Relaxed structures: I-42m Cu2CdSnS4(001) on Fm-3m LiF(100)

1 cell of Cu2CdSnS4(001) on 4 of LiF(100), with [100] along [011]; the film is strained by +0.9% and +0.9% in the plane and −1.3% along its normal. The learned potential PET-MAD placed the film on the substrate, for up to three pairs of terminations. DFT then relaxed up to 6 Å on each side of the interface, with the rest of the substrate held and the rest of the film rigid, and the same atoms of each slab alone.

The interface (5 Cd, 10 Cu, 36 F, 36 Li, 20 S and 5 Sn atoms), relaxed in r2SCAN+rVV10:
112
Lattice="5.6093 0 0 0 5.6093 0 0 0 57.6" pbc="T T F"
F 1.407 1.402 7.197
F 4.212 1.402 7.197
F 1.407 4.207 7.197
F 4.212 4.207 7.197
Li 0.002 2.803 7.279
Li 2.806 2.803 7.279
Li 0.002 5.607 7.279
Li 2.806 5.607 7.279
F 0.003 0 9.223
F 2.807 0 9.223
Li 1.407 1.404 9.212
Li 4.211 1.404 9.212
F 0.003 2.804 9.223
F 2.807 2.804 9.223
Li 1.407 4.209 9.212
Li 4.211 4.209 9.212
Li 0 0 11.212
Li 2.805 0 11.212
F 1.402 1.402 11.212
F 4.207 1.402 11.212
Li 0 2.805 11.212
Li 2.805 2.805 11.212
F 1.402 4.207 11.212
F 4.207 4.207 11.212
F 0 0 13.195
F 2.805 0 13.195
Li 1.402 1.402 13.195
Li 4.207 1.402 13.195
F 0 2.805 13.195
F 2.805 2.805 13.195
Li 1.402 4.207 13.195
Li 4.207 4.207 13.195
Li 0 0 15.179
Li 2.805 0 15.179
F 1.402 1.402 15.179
F 4.207 1.402 15.179
Li 0 2.805 15.179
Li 2.805 2.805 15.179
F 1.402 4.207 15.179
F 4.207 4.207 15.179
F 0 0 17.162
F 2.805 0 17.162
Li 1.402 1.402 17.162
Li 4.207 1.402 17.162
F 0 2.805 17.162
F 2.805 2.805 17.162
Li 1.402 4.207 17.162
Li 4.207 4.207 17.162
Li 5.607 2.807 19.148
F 1.401 4.207 19.149
F 4.206 4.207 19.147
Li 2.803 5.607 19.148
F 1.402 1.402 19.153
F 4.206 1.403 19.151
Li 2.803 2.806 19.151
Li 5.606 5.608 19.151
Li 1.399 1.402 21.134
Li 4.204 1.402 21.149
F 2.808 2.814 21.139
F 5.604 2.814 21.134
Li 4.205 4.207 21.133
F 2.807 5.6 21.134
F 5.603 5.6 21.139
Li 1.399 4.206 21.155
Li 0.01 0.028 23.129
Li 2.778 0.024 23.075
F 1.399 1.402 23.087
F 4.204 1.402 23.108
Li 0.019 2.778 23.075
Li 2.787 2.774 23.128
F 1.4 4.207 23.158
F 4.205 4.206 23.222
Cu 4.196 4.207 25.647
S 0.033 0.152 25.938
S 2.747 2.653 25.937
Sn 4.192 1.401 27.441
Cd 1.387 4.204 27.442
S 2.842 0.048 28.953
S 5.542 2.753 28.953
Cu 1.387 1.399 30.116
Cu 4.191 4.204 30.123
S 2.738 2.848 31.292
S 0.034 5.562 31.292
Cd 4.191 1.4 32.796
Sn 1.386 4.204 32.797
S 0.026 2.854 34.299
S 2.742 5.557 34.299
Cu 1.385 1.402 35.476
Cu 4.189 4.207 35.478
S 5.543 0.043 36.651
S 2.838 2.757 36.65
Sn 4.191 1.399 38.155
Cd 1.386 4.204 38.154
S 2.831 0.049 39.658
S 5.547 2.752 39.658
Cu 1.384 1.403 40.836
Cu 4.189 4.206 40.835
S 2.738 2.848 42.009
S 0.034 5.562 42.009
Cd 4.191 1.4 43.513
Sn 1.386 4.204 43.514
S 0.026 2.854 45.016
S 2.742 5.557 45.016
Cu 1.386 1.401 46.19
Cu 4.19 4.207 46.201
S 5.546 0.05 47.346
S 2.833 2.756 47.345
Sn 4.184 1.398 48.861
Cd 1.385 4.204 48.89
S 2.753 0.16 50.384
S 0.003 2.642 50.383
Cu 4.179 4.201 50.451

The strained slab of I-42m Cu2CdSnS4(001) alone (5 Cd, 10 Cu, 20 S and 5 Sn atoms), relaxed in r2SCAN+rVV10:
40
Lattice="5.6093 0 0 0 5.6093 0 0 0 38.4" pbc="T T F"
Cu 4.192 4.21 6.878
S 0.019 0.163 6.957
S 2.756 2.647 6.956
Sn 4.192 1.404 8.488
Cd 1.387 4.208 8.471
S 2.836 0.05 9.998
S 5.546 2.758 9.998
Cu 1.387 1.402 11.164
Cu 4.191 4.207 11.165
S 2.737 2.852 12.341
S 0.033 5.566 12.341
Cd 4.19 1.403 13.845
Sn 1.385 4.208 13.846
S 0.025 2.858 15.348
S 2.741 5.561 15.348
Cu 1.383 1.405 16.525
Cu 4.188 4.211 16.527
S 5.542 0.047 17.7
S 2.837 2.761 17.699
Sn 4.19 1.403 19.204
Cd 1.385 4.208 19.203
S 2.83 0.053 20.706
S 5.546 2.756 20.707
Cu 1.383 1.406 21.885
Cu 4.188 4.21 21.884
S 2.737 2.852 23.058
S 0.033 5.566 23.058
Cd 4.19 1.403 24.561
Sn 1.385 4.208 24.563
S 0.025 2.858 26.065
S 2.741 5.561 26.065
Cu 1.385 1.405 27.238
Cu 4.189 4.21 27.25
S 5.545 0.053 28.395
S 2.832 2.76 28.394
Sn 4.183 1.402 29.91
Cd 1.384 4.208 29.939
S 2.752 0.164 31.433
S 0.002 2.646 31.432
Cu 4.178 4.205 31.5
